Relaxed structures from a DFT study of the N vacancy at the threading edge (a-type) dislocation in AlN (P63mc)

They can include metastable forms and reference structures, such as a clean host or a free molecule. Learned potentials proposed many of the starting structures, and made any amorphous part.

The defect in the dipole's cell (Al340N339, charge +2, net moment 1 μB), relaxed in r2SCAN:
679
Lattice="26.4386 0 -0.0002 1.6211 26.9622 -0.0001 0 0 9.9566" pbc="T T T"
Al 23.178 19.118 0.021
Al 18.1 19.24 0.018
Al 26.197 19.404 0.014
Al 2.797 19.567 0.002
Al 20.511 21.774 0.016
Al 27.446 22.143 0.006
Al 25.632 24.66 -0.001
Al 24.309 22.038 0.067
N 6.07 8.889 1.839
N 8.921 9.116 1.818
N 7.419 11.687 1.849
N 19 0.147 1.902
N 15.733 0.237 1.902
N 22.257 0.168 1.904
N 25.557 0.3 1.901
N 12.412 0.422 1.899
N 2.438 0.469 1.9
N 5.764 0.637 1.902
N 9.073 0.669 1.906
N 17.415 2.84 1.897
N 20.63 2.805 1.896
N 23.858 2.854 1.896
N 0.687 2.982 1.896
N 14.167 2.959 1.9
N 3.997 3.158 1.899
N 10.844 3.169 1.892
N 7.376 3.372 1.909
N 19.071 5.489 1.89
N 22.221 5.486 1.889
N 15.929 5.574 1.891
N 25.39 5.565 1.891
N 2.147 5.721 1.894
N 12.78 5.734 1.882
N 5.376 5.956 1.9
N 8.54 6.448 1.886
N 17.608 8.232 1.882
N 20.651 8.172 1.881
N 23.701 8.214 1.881
N 14.599 8.38 1.883
N 26.724 8.355 1.88
N 3.243 8.572 1.873
N 11.646 8.565 1.876
N 19.161 10.899 1.875
N 22.146 10.884 1.874
N 25.112 11.014 1.876
N 16.207 11.054 1.878
N 1.597 11.24 1.877
N 13.285 11.265 1.879
N 4.493 11.493 1.865
N 10.441 11.599 1.859
N 20.652 13.553 1.865
N 17.73 13.71 1.875
N 23.586 13.656 1.871
N 26.486 13.915 1.88
N 14.828 13.958 1.882
N 2.967 14.139 1.875
N 11.93 14.207 1.873
N 5.921 14.31 1.868
N 8.938 14.327 1.867
N 19.238 16.327 1.872
N 22.079 16.266 1.866
N 16.38 16.636 1.884
N 24.925 16.578 1.874
N 1.42 16.794 1.884
N 13.453 16.854 1.88
N 4.399 16.952 1.879
N 7.427 17.016 1.876
N 10.46 16.983 1.877
N 23.108 19.212 1.893
N 18.167 19.262 1.905
N 26.163 19.423 1.895
N 15.12 19.488 1.885
N 2.78 19.572 1.891
N 12.062 19.623 1.885
N 5.872 19.667 1.887
N 8.973 19.685 1.885
N 20.594 21.672 1.944
N 24.086 21.903 1.911
N 17.133 21.975 1.903
N 27.401 22.108 1.91
N 13.833 22.197 1.899
N 4.206 22.254 1.899
N 7.417 22.332 1.895
N 10.615 22.312 1.895
N 22.26 24.428 1.915
N 18.956 24.469 1.908
N 25.597 24.588 1.908
N 15.612 24.684 1.902
N 2.481 24.769 1.904
N 5.774 24.918 1.9
N 12.296 24.897 1.901
N 9.039 24.981 1.9
Al 19.014 1.964 2.478
Al 22.252 1.984 2.479
Al 15.77 2.05 2.478
Al 25.52 2.102 2.479
Al 12.483 2.208 2.483
Al 2.381 2.265 2.478
Al 5.722 2.451 2.475
Al 9.073 2.504 2.478
Al 17.478 4.644 2.479
Al 20.644 4.608 2.478
Al 23.824 4.655 2.478
Al 0.59 4.777 2.478
Al 14.324 4.757 2.484
Al 3.831 4.952 2.475
Al 7.165 5.206 2.469
Al 19.111 7.283 2.48
Al 22.189 7.279 2.479
Al 16.055 7.371 2.482
Al 25.261 7.359 2.48
Al 1.853 7.51 2.48
Al 13.041 7.527 2.489
Al 4.804 7.721 2.476
Al 10.042 7.812 2.487
Al 7.571 8.059 2.451
Al 17.64 10.017 2.48
Al 20.65 9.953 2.479
Al 23.667 9.998 2.479
Al 26.646 10.147 2.478
Al 14.675 10.177 2.479
Al 3.136 10.368 2.473
Al 11.739 10.392 2.47
Al 6.019 10.644 2.468
Al 8.905 10.801 2.465
Al 22.146 12.647 2.479
Al 19.15 12.664 2.48
Al 16.204 12.838 2.478
Al 25.112 12.793 2.477
Al 1.584 13.034 2.476
Al 13.292 13.07 2.474
Al 4.497 13.268 2.474
Al 7.431 13.429 2.474
Al 10.404 13.353 2.475
Al 20.641 15.285 2.476
Al 23.602 15.412 2.473
Al 17.707 15.473 2.477
Al 26.472 15.705 2.481
Al 14.833 15.756 2.48
Al 2.963 15.922 2.479
Al 11.916 15.983 2.478
Al 5.931 16.077 2.477
Al 8.934 16.096 2.476
Al 21.965 17.95 2.547
Al 16.509 18.424 2.473
Al 24.776 18.354 2.469
Al 1.319 18.575 2.485
Al 13.535 18.638 2.477
Al 4.358 18.73 2.48
Al 7.428 18.794 2.477
Al 10.496 18.763 2.476
Al 22.479 20.942 2.486
Al 18.7 21.006 2.489
Al 25.856 21.174 2.511
Al 2.642 21.349 2.486
Al 15.391 21.26 2.474
Al 12.181 21.406 2.475
Al 5.835 21.45 2.478
Al 9.007 21.47 2.476
Al 20.596 23.577 2.471
Al 23.972 23.726 2.496
Al 17.223 23.783 2.472
Al 27.316 23.898 2.488
Al 4.166 24.044 2.481
Al 13.899 23.993 2.476
Al 7.418 24.126 2.477
Al 10.645 24.107 2.477
Al 18.971 26.308 2.477
Al 22.249 26.272 2.48
Al 25.56 26.4 2.484
Al 15.654 26.49 2.477
Al 2.44 26.563 2.481
Al 5.755 26.719 2.477
Al 12.314 26.706 2.476
Al 9.043 26.791 2.475
Al 11.308 4.824 2.576
Al 19.323 18.019 2.554
N 7.522 8.026 4.313
N 6.016 10.628 4.341
N 8.897 10.779 4.32
N 7.434 13.416 4.347
N 20.635 15.286 4.343
N 23.619 15.395 4.346
N 24.821 18.334 4.345
N 19.016 1.975 4.387
N 22.253 1.997 4.387
N 15.768 2.069 4.387
N 25.517 2.12 4.385
N 12.473 2.245 4.389
N 2.377 2.289 4.386
N 5.722 2.476 4.394
N 9.078 2.532 4.399
N 20.645 4.615 4.379
N 17.48 4.65 4.379
N 23.821 4.665 4.379
N 0.582 4.788 4.379
N 14.318 4.771 4.381
N 11.181 4.933 4.355
N 3.816 4.962 4.381
N 7.148 5.208 4.39
N 19.112 7.282 4.371
N 22.187 7.28 4.371
N 16.059 7.362 4.372
N 25.253 7.355 4.369
N 1.833 7.496 4.365
N 13.057 7.508 4.367
N 4.767 7.693 4.357
N 10.075 7.724 4.363
N 17.634 10.008 4.367
N 20.648 9.95 4.366
N 23.67 9.992 4.365
N 26.652 10.132 4.365
N 14.668 10.158 4.367
N 3.14 10.347 4.362
N 11.732 10.362 4.368
N 22.15 12.645 4.361
N 19.141 12.659 4.363
N 16.187 12.819 4.365
N 25.127 12.776 4.362
N 1.597 13.015 4.366
N 13.277 13.047 4.369
N 4.506 13.254 4.358
N 10.39 13.333 4.353
N 17.693 15.458 4.357
N 14.823 15.736 4.373
N 26.483 15.686 4.372
N 2.97 15.91 4.369
N 11.906 15.968 4.365
N 5.934 16.069 4.362
N 8.931 16.088 4.361
N 19.27 18.042 4.417
N 22.045 17.96 4.403
N 16.479 18.409 4.358
N 1.324 18.571 4.379
N 13.527 18.63 4.372
N 4.357 18.73 4.376
N 7.426 18.795 4.372
N 10.494 18.761 4.372
N 22.45 20.895 4.433
N 18.735 20.991 4.424
N 25.797 21.188 4.424
N 15.415 21.264 4.395
N 2.619 21.362 4.396
N 12.192 21.415 4.385
N 5.828 21.463 4.385
N 9.009 21.48 4.382
N 20.592 23.607 4.389
N 23.964 23.718 4.407
N 17.228 23.805 4.39
N 27.301 23.915 4.398
N 13.904 24.013 4.39
N 4.16 24.065 4.392
N 7.418 24.144 4.388
N 10.647 24.124 4.387
N 18.968 26.327 4.392
N 22.252 26.282 4.395
N 25.556 26.413 4.394
N 15.652 26.517 4.389
N 2.436 26.587 4.391
N 5.755 26.744 4.391
N 12.314 26.732 4.392
N 9.044 26.813 4.391
Al 12.754 5.735 4.944
Al 5.351 5.966 4.943
Al 8.499 6.519 4.927
Al 6.062 8.864 4.949
Al 8.902 9.065 4.935
Al 18.997 0.183 4.968
Al 22.263 0.208 4.969
Al 15.72 0.278 4.965
Al 25.566 0.339 4.968
Al 2.444 0.504 4.967
Al 12.401 0.465 4.963
Al 5.766 0.666 4.963
Al 9.066 0.696 4.962
Al 20.632 2.829 4.965
Al 17.414 2.864 4.964
Al 23.862 2.881 4.964
Al 0.689 3.01 4.962
Al 14.162 2.987 4.957
Al 3.994 3.185 4.959
Al 10.84 3.233 4.95
Al 7.368 3.398 4.957
Al 19.072 5.497 4.963
Al 22.222 5.496 4.963
Al 15.929 5.579 4.961
Al 25.387 5.575 4.96
Al 2.137 5.728 4.954
Al 17.604 8.223 4.967
Al 20.65 8.166 4.966
Al 23.703 8.207 4.965
Al 26.725 8.342 4.964
Al 14.595 8.366 4.967
Al 3.237 8.55 4.962
Al 11.63 8.533 4.959
Al 19.153 10.88 4.97
Al 22.15 10.866 4.969
Al 16.189 11.027 4.968
Al 25.127 10.989 4.967
Al 1.614 11.212 4.964
Al 13.265 11.235 4.964
Al 4.506 11.47 4.96
Al 10.414 11.563 4.96
Al 7.423 11.659 4.955
Al 20.648 13.525 4.975
Al 23.61 13.619 4.968
Al 17.702 13.67 4.971
Al 14.8 13.922 4.967
Al 26.512 13.878 4.967
Al 2.989 14.112 4.966
Al 11.903 14.178 4.965
Al 5.933 14.289 4.963
Al 8.931 14.309 4.961
Al 19.207 16.246 4.984
Al 22.103 16.179 4.964
Al 24.955 16.535 4.973
Al 16.347 16.6 4.973
Al 1.443 16.767 4.973
Al 13.428 16.83 4.97
Al 4.413 16.936 4.97
Al 7.429 17.006 4.966
Al 10.449 16.969 4.967
Al 23.303 19.18 4.963
Al 18.003 19.258 4.978
Al 26.202 19.397 4.984
Al 15.079 19.474 4.973
Al 2.796 19.568 4.978
Al 12.047 19.619 4.971
Al 5.878 19.668 4.971
Al 8.97 19.686 4.969
Al 20.526 21.824 4.982
Al 24.087 21.947 5.016
Al 17.092 22.031 4.983
Al 27.411 22.136 4.988
Al 13.819 22.22 4.972
Al 4.212 22.275 4.975
Al 7.419 22.347 4.97
Al 10.61 22.328 4.969
Al 18.932 24.53 4.97
Al 22.259 24.484 4.977
Al 25.611 24.63 4.98
Al 15.594 24.729 4.968
Al 2.491 24.804 4.975
Al 5.78 24.946 4.969
Al 12.285 24.926 4.967
Al 9.038 25.004 4.966
Al 20.685 18.79 5.227
N 6.07 8.888 6.817
N 8.921 9.115 6.796
N 4.493 11.492 6.843
N 10.441 11.598 6.837
N 7.419 11.687 6.828
N 20.65 13.547 6.847
N 23.599 13.633 6.846
N 5.921 14.309 6.846
N 8.938 14.327 6.845
N 22.103 16.175 6.805
N 19.217 16.272 6.839
N 23.324 19.203 6.823
N 17.993 19.275 6.846
N 15.73 0.243 6.881
N 18.999 0.151 6.881
N 22.256 0.172 6.883
N 25.557 0.3 6.88
N 12.41 0.425 6.878
N 2.438 0.469 6.878
N 5.764 0.637 6.881
N 9.072 0.67 6.885
N 17.414 2.842 6.875
N 20.63 2.807 6.874
N 23.858 2.855 6.875
N 0.687 2.982 6.875
N 14.166 2.961 6.878
N 3.998 3.158 6.877
N 10.843 3.17 6.87
N 7.376 3.373 6.887
N 19.071 5.488 6.868
N 22.221 5.486 6.867
N 15.929 5.574 6.869
N 25.39 5.564 6.869
N 2.148 5.72 6.872
N 12.779 5.734 6.86
N 5.377 5.956 6.878
N 8.54 6.448 6.864
N 17.607 8.23 6.861
N 20.651 8.17 6.86
N 23.702 8.212 6.859
N 14.598 8.379 6.862
N 26.726 8.352 6.858
N 3.244 8.572 6.852
N 11.645 8.564 6.854
N 19.16 10.896 6.853
N 22.147 10.879 6.852
N 16.204 11.049 6.857
N 25.116 11.006 6.854
N 1.599 11.238 6.855
N 13.284 11.263 6.857
N 17.72 13.696 6.854
N 26.49 13.91 6.859
N 14.825 13.955 6.86
N 2.97 14.137 6.853
N 11.928 14.206 6.851
N 16.372 16.636 6.869
N 24.933 16.575 6.871
N 1.429 16.792 6.862
N 13.445 16.854 6.859
N 4.403 16.951 6.857
N 7.427 17.016 6.855
N 10.457 16.983 6.855
N 26.225 19.423 6.87
N 15.065 19.492 6.862
N 2.8 19.574 6.868
N 12.043 19.625 6.863
N 5.877 19.668 6.864
N 8.969 19.686 6.863
N 20.551 21.755 6.865
N 24.053 21.899 6.93
N 17.102 21.998 6.885
N 27.401 22.113 6.887
N 13.823 22.203 6.876
N 4.207 22.257 6.877
N 7.417 22.333 6.873
N 10.611 22.315 6.873
N 22.254 24.44 6.896
N 18.947 24.485 6.889
N 25.592 24.586 6.892
N 15.607 24.692 6.881
N 2.48 24.77 6.882
N 5.774 24.92 6.878
N 12.294 24.9 6.879
N 9.038 24.982 6.878
N 20.7 18.901 7.042
Al 7.165 5.206 7.448
Al 7.571 8.059 7.429
Al 11.738 10.392 7.448
Al 6.019 10.644 7.446
Al 8.905 10.8 7.444
Al 22.196 17.871 7.398
Al 19.154 17.987 7.444
Al 22.409 20.865 7.355
Al 18.665 21 7.409
Al 25.837 21.179 7.443
Al 19.014 1.966 7.456
Al 22.252 1.985 7.457
Al 15.769 2.053 7.457
Al 25.52 2.102 7.456
Al 12.482 2.21 7.462
Al 2.381 2.265 7.456
Al 5.722 2.451 7.454
Al 9.072 2.504 7.457
Al 17.478 4.644 7.458
Al 20.644 4.608 7.456
Al 23.824 4.655 7.456
Al 0.591 4.776 7.456
Al 14.324 4.758 7.462
Al 3.831 4.952 7.453
Al 19.111 7.282 7.458
Al 22.189 7.279 7.457
Al 16.054 7.37 7.461
Al 25.261 7.358 7.458
Al 1.854 7.509 7.458
Al 13.041 7.527 7.468
Al 4.805 7.72 7.454
Al 10.041 7.811 7.466
Al 17.639 10.015 7.459
Al 20.65 9.951 7.458
Al 23.668 9.995 7.457
Al 26.649 10.143 7.457
Al 14.673 10.174 7.459
Al 3.138 10.367 7.452
Al 22.148 12.642 7.457
Al 19.148 12.66 7.459
Al 16.197 12.831 7.46
Al 25.12 12.781 7.458
Al 1.588 13.032 7.455
Al 13.289 13.068 7.453
Al 4.498 13.267 7.452
Al 7.432 13.429 7.452
Al 10.403 13.352 7.454
Al 20.642 15.281 7.471
Al 23.619 15.377 7.466
Al 17.694 15.453 7.47
Al 26.484 15.7 7.459
Al 14.825 15.753 7.458
Al 2.969 15.92 7.457
Al 11.911 15.981 7.456
Al 5.932 16.075 7.455
Al 8.933 16.095 7.455
Al 16.441 18.435 7.475
Al 24.856 18.369 7.479
Al 1.35 18.576 7.465
Al 13.507 18.638 7.459
Al 4.369 18.73 7.459
Al 7.428 18.794 7.456
Al 10.487 18.762 7.456
Al 15.376 21.262 7.45
Al 2.641 21.35 7.456
Al 12.176 21.408 7.453
Al 5.835 21.452 7.456
Al 9.005 21.471 7.454
Al 20.587 23.584 7.453
Al 23.963 23.709 7.458
Al 17.217 23.794 7.456
Al 27.313 23.899 7.461
Al 4.166 24.045 7.458
Al 13.896 23.997 7.454
Al 7.418 24.127 7.456
Al 10.644 24.109 7.455
Al 18.968 26.315 7.456
Al 22.249 26.275 7.458
Al 25.558 26.398 7.455
Al 15.652 26.495 7.456
Al 2.44 26.564 7.458
Al 5.755 26.72 7.455
Al 12.313 26.708 7.454
Al 9.042 26.792 7.454
Al 11.307 4.824 7.555
Al 20.784 19.143 8.987
N 22.08 17.891 9.25
N 11.182 4.933 9.334
N 19.112 7.282 9.35
N 22.187 7.28 9.349
N 25.253 7.356 9.347
N 1.833 7.497 9.344
N 13.058 7.509 9.346
N 4.767 7.693 9.335
N 10.075 7.724 9.341
N 7.522 8.026 9.292
N 20.648 9.95 9.345
N 17.635 10.009 9.346
N 23.669 9.992 9.344
N 26.652 10.132 9.344
N 14.671 10.162 9.346
N 3.14 10.348 9.341
N 11.734 10.363 9.346
N 6.016 10.628 9.32
N 8.897 10.78 9.298
N 22.149 12.643 9.339
N 19.143 12.66 9.341
N 16.196 12.83 9.347
N 25.125 12.777 9.343
N 1.595 13.017 9.345
N 13.281 13.049 9.347
N 4.506 13.254 9.337
N 10.391 13.334 9.331
N 7.434 13.416 9.326
N 20.638 15.288 9.34
N 23.608 15.391 9.343
N 14.833 15.739 9.35
N 26.48 15.691 9.348
N 2.969 15.911 9.348
N 11.911 15.969 9.344
N 5.935 16.069 9.341
N 8.933 16.088 9.34
N 19.321 18.08 9.311
N 22.024 20.649 9.285
N 19.016 1.973 9.366
N 22.251 1.997 9.365
N 15.769 2.068 9.366
N 25.518 2.124 9.363
N 12.473 2.244 9.368
N 2.377 2.29 9.365
N 5.722 2.476 9.372
N 9.078 2.532 9.378
N 17.481 4.65 9.358
N 20.644 4.615 9.357
N 23.821 4.665 9.357
N 0.582 4.79 9.357
N 14.318 4.771 9.359
N 3.816 4.963 9.359
N 7.148 5.208 9.368
N 16.059 7.363 9.35
N 17.725 15.484 9.351
N 16.514 18.422 9.373
N 24.793 18.37 9.378
N 1.32 18.573 9.364
N 13.538 18.631 9.356
N 4.358 18.73 9.356
N 7.428 18.795 9.352
N 10.498 18.761 9.352
N 18.751 20.976 9.362
N 25.844 21.192 9.377
N 15.414 21.266 9.371
N 2.632 21.361 9.37
N 12.193 21.415 9.364
N 5.832 21.463 9.363
N 9.011 21.48 9.361
N 20.593 23.581 9.391
N 23.971 23.723 9.382
N 17.231 23.798 9.374
N 27.307 23.92 9.377
N 13.904 24.013 9.369
N 4.162 24.066 9.37
N 7.419 24.144 9.366
N 10.648 24.124 9.366
N 18.97 26.323 9.373
N 22.252 26.275 9.376
N 25.558 26.426 9.368
N 15.653 26.514 9.369
N 2.437 26.591 9.369
N 5.756 26.745 9.369
N 12.314 26.732 9.371
N 9.044 26.813 9.369
Al 18.997 0.18 9.946
Al 22.261 0.209 9.947
Al 15.721 0.276 9.943
Al 25.57 0.346 9.946
Al 2.445 0.506 9.945
Al 12.402 0.463 9.941
Al 5.766 0.667 9.942
Al 9.066 0.696 9.94
Al 20.632 2.829 9.943
Al 17.414 2.863 9.942
Al 23.861 2.882 9.942
Al 0.69 3.012 9.94
Al 14.162 2.986 9.935
Al 3.995 3.186 9.938
Al 10.841 3.232 9.929
Al 7.368 3.398 9.935
Al 19.072 5.497 9.942
Al 22.221 5.497 9.941
Al 15.93 5.579 9.939
Al 25.387 5.576 9.938
Al 2.137 5.729 9.933
Al 12.755 5.735 9.922
Al 5.351 5.966 9.921
Al 8.498 6.519 9.906
Al 17.605 8.224 9.945
Al 20.65 8.167 9.944
Al 23.703 8.208 9.943
Al 26.724 8.342 9.942
Al 14.597 8.367 9.945
Al 11.631 8.533 9.938
Al 3.237 8.55 9.94
Al 6.062 8.865 9.927
Al 8.902 9.065 9.913
Al 19.153 10.883 9.948
Al 22.15 10.867 9.947
Al 16.193 11.034 9.946
Al 25.126 10.99 9.946
Al 1.613 11.213 9.942
Al 13.266 11.236 9.942
Al 4.506 11.47 9.938
Al 10.415 11.563 9.938
Al 7.424 11.659 9.934
Al 20.648 13.531 9.949
Al 17.716 13.69 9.949
Al 14.805 13.926 9.946
Al 26.509 13.882 9.945
Al 2.988 14.113 9.945
Al 11.905 14.178 9.944
Al 5.933 14.289 9.941
Al 8.932 14.309 9.94
Al 22.089 16.219 9.95
Al 24.946 16.54 9.944
Al 13.435 16.829 9.95
Al 4.413 16.935 9.949
Al 7.43 17.005 9.945
Al 10.451 16.969 9.946
Al 8.973 19.685 9.948
Al 17.103 22.013 9.945
Al 13.822 22.219 9.949
Al 7.421 22.347 9.948
Al 10.612 22.327 9.947
Al 18.936 24.522 9.946
Al 15.596 24.724 9.947
Al 5.782 24.947 9.948
Al 12.286 24.925 9.945
Al 9.039 25.004 9.945
Al 23.605 13.62 9.95
Al 19.25 16.332 9.952
Al 16.36 16.604 9.951
Al 1.44 16.768 9.954
Al 15.099 19.477 9.955
Al 12.054 19.619 9.95
Al 5.879 19.668 9.951
Al 4.22 22.275 9.953
Al 22.254 24.474 9.955
Al 2.498 24.81 9.953
